Relaxed crystal structures

CuCdGaS3 (P-4), relaxed in r2SCAN+rVV10:
{"group": "P-4", "cell": {"a": 5.438, "c": 16.562}, "sites": [["Cd", "1a", 0, 0, 0], ["Cd", "1c", 0.5, 0.5, 0], ["Cd", "2g", 0, 0.5, 0.503], ["Cu", "2g", 0, 0.5, 0.174], ["Ga", "2g", 0, 0.5, 0.8265], ["Cu", "2e", 0, 0, 0.325], ["Ga", "2f", 0.5, 0.5, 0.3273], ["S", "4h", 0.25, 0.2476, 0.0978], ["S", "4h", 0.2503, 0.7495, 0.25], ["S", "4h", 0.2446, 0.2536, 0.4021]]}

CuHg2AlSe4 (I-42m), relaxed in r2SCAN+rVV10:
{"group": "I-42m", "cell": {"a": 5.795, "c": 11.871}, "sites": [["Cu", "2a", 0, 0, 0], ["Al", "2b", 0, 0, 0.5], ["Hg", "4d", 0, 0.5, 0.25], ["Se", "8i", 0.2507, 0.2507, 0.1077]]}
